Relaxed structures from a DFT study of Al(CH3)2Br adsorbed on Mo(111)

They can include metastable forms and reference structures, such as a clean host or a free molecule. Learned potentials proposed many of the starting structures, and made any amorphous part.

A slab (AlBrC2H6Mo84), relaxed in rev-vdW-DF2 with the first 42 atoms held:
94
Lattice="11.7814 0 0 -5.8907 10.203 0 0 0 27.5" pbc="T T F"
Mo 9.257 0.486 6
Mo 1.683 1.943 6
Mo 5.891 3.401 6
Mo -1.683 4.859 6
Mo 2.525 6.316 6
Mo 6.732 7.774 6
Mo -0.841 9.231 6
Mo 6.732 0.972 6.909
Mo -0.841 2.429 6.909
Mo 3.366 3.887 6.909
Mo 7.574 5.344 6.909
Mo 0 6.802 6.909
Mo 4.208 8.26 6.909
Mo -3.366 9.717 6.909
Mo 0 0 7.818
Mo 4.208 1.458 7.818
Mo 8.415 2.915 7.818
Mo 0.842 4.373 7.818
Mo 5.049 5.83 7.818
Mo -2.525 7.288 7.818
Mo 1.683 8.745 7.818
Mo 9.257 0.486 8.727
Mo 1.683 1.943 8.727
Mo 5.891 3.401 8.727
Mo -1.683 4.859 8.727
Mo 2.525 6.316 8.727
Mo 6.732 7.774 8.727
Mo -0.841 9.231 8.727
Mo 6.732 0.972 9.636
Mo -0.841 2.429 9.636
Mo 3.366 3.887 9.636
Mo 7.574 5.344 9.636
Mo 0 6.802 9.636
Mo 4.208 8.26 9.636
Mo -3.366 9.717 9.636
Mo 0 0 10.545
Mo 4.208 1.458 10.545
Mo 8.415 2.915 10.545
Mo 0.842 4.373 10.545
Mo 5.049 5.83 10.545
Mo -2.525 7.288 10.545
Mo 1.683 8.745 10.545
Mo 9.254 0.488 11.47
Mo 1.687 1.945 11.469
Mo 5.892 3.399 11.47
Mo -1.682 4.852 11.466
Mo 2.519 6.318 11.467
Mo 6.731 7.773 11.46
Mo -0.838 9.235 11.465
Mo 6.73 0.97 12.405
Mo -0.845 2.422 12.4
Mo 3.366 3.88 12.399
Mo 7.572 5.338 12.401
Mo -0.002 6.799 12.392
Mo 4.206 8.255 12.394
Mo -3.366 9.712 12.401
Mo 5.041 5.827 13.249
Mo -2.523 7.285 13.245
Mo 11.775 -0.001 13.253
Mo 4.193 1.452 13.293
Mo 8.409 2.926 13.294
Mo 0.836 4.368 13.293
Mo 1.687 8.743 13.292
Mo 6.731 7.766 14.203
Mo 9.268 0.5 14.281
Mo 1.644 1.913 14.282
Mo 5.864 3.414 14.285
Mo -1.691 4.885 14.28
Mo 2.54 6.294 14.279
Mo -0.845 9.213 14.273
Mo 6.726 0.972 15.017
Mo -0.849 2.425 15.026
Mo 3.355 3.878 15.024
Mo 7.567 5.359 15.042
Mo -0.007 6.801 15.019
Mo 4.205 8.252 15.024
Mo -3.377 9.696 15.034
Mo 4.188 1.445 15.736
Mo 8.398 2.928 15.737
Mo 0.831 4.363 15.735
Mo 1.681 8.74 15.733
Mo 5.022 5.828 15.849
Mo -2.477 7.275 15.838
Mo 5.874 10.193 15.846
Al 6.587 7.781 16.88
H 5.661 5.179 18.012
C 5.467 6.277 18.029
C 5.982 9.536 18.029
H 4.968 10 17.998
H 0.847 0.102 18.276
H 4.4 6.461 18.264
Br -3.054 7.489 18.366
H 6.05 6.622 18.898
H 5.938 8.867 18.905

A slab (AlBrC2H6Mo84), relaxed in rev-vdW-DF2 with the first 42 atoms held:
94
Lattice="11.7814 0 0 -5.8907 10.203 0 0 0 27.5" pbc="T T F"
Mo 9.257 0.486 6
Mo 1.683 1.943 6
Mo 5.891 3.401 6
Mo -1.683 4.859 6
Mo 2.525 6.316 6
Mo 6.732 7.774 6
Mo -0.841 9.231 6
Mo 6.732 0.972 6.909
Mo -0.841 2.429 6.909
Mo 3.366 3.887 6.909
Mo 7.574 5.344 6.909
Mo 0 6.802 6.909
Mo 4.208 8.26 6.909
Mo -3.366 9.717 6.909
Mo 0 0 7.818
Mo 4.208 1.458 7.818
Mo 8.415 2.915 7.818
Mo 0.842 4.373 7.818
Mo 5.049 5.83 7.818
Mo -2.525 7.288 7.818
Mo 1.683 8.745 7.818
Mo 9.257 0.486 8.727
Mo 1.683 1.943 8.727
Mo 5.891 3.401 8.727
Mo -1.683 4.859 8.727
Mo 2.525 6.316 8.727
Mo 6.732 7.774 8.727
Mo -0.841 9.231 8.727
Mo 6.732 0.972 9.636
Mo -0.841 2.429 9.636
Mo 3.366 3.887 9.636
Mo 7.574 5.344 9.636
Mo 0 6.802 9.636
Mo 4.208 8.26 9.636
Mo -3.366 9.717 9.636
Mo 0 0 10.545
Mo 4.208 1.458 10.545
Mo 8.415 2.915 10.545
Mo 0.842 4.373 10.545
Mo 5.049 5.83 10.545
Mo -2.525 7.288 10.545
Mo 1.683 8.745 10.545
Mo 9.26 0.49 11.471
Mo 1.685 1.936 11.469
Mo 5.891 3.401 11.475
Mo -1.691 4.854 11.46
Mo 2.533 6.316 11.458
Mo 6.728 7.775 11.47
Mo -0.844 9.236 11.464
Mo -0.001 6.795 12.313
Mo 6.734 0.96 12.405
Mo -0.838 2.428 12.405
Mo 3.358 3.881 12.404
Mo 7.572 5.346 12.403
Mo 4.2 8.262 12.401
Mo -3.369 9.705 12.402
Mo 0.835 4.378 13.24
Mo 11.777 0 13.303
Mo 4.201 1.456 13.299
Mo 8.405 2.914 13.299
Mo 5.048 5.83 13.3
Mo -2.516 7.281 13.264
Mo 1.672 8.732 13.261
Mo -1.695 4.85 14.236
Mo 2.527 6.314 14.233
Mo -0.852 9.226 14.238
Mo 9.235 0.465 14.286
Mo 1.664 1.966 14.285
Mo 5.88 3.396 14.3
Mo 6.748 7.767 14.283
Mo 0 6.779 14.932
Mo 6.73 0.926 15.035
Mo -0.836 2.46 15.032
Mo 3.315 3.902 15.033
Mo 7.599 5.371 15.04
Mo 4.169 8.259 15.033
Mo -3.358 9.689 15.03
Mo 4.189 1.459 15.733
Mo 8.397 2.905 15.735
Mo 5.047 5.83 15.737
Mo 5.88 10.201 15.736
Mo 0.817 4.418 15.844
Mo -2.51 7.279 15.86
Mo 1.653 8.712 15.855
Al -0.126 7.118 17.47
H 1.151 9.587 17.923
H -2.617 8.284 17.991
H -2.713 6.478 18.188
C -2.036 7.359 18.223
C 1.188 8.512 18.236
H 2.244 8.192 18.326
Br 0.614 4.974 18.474
H -1.779 7.473 19.292
H 0.798 8.552 19.27
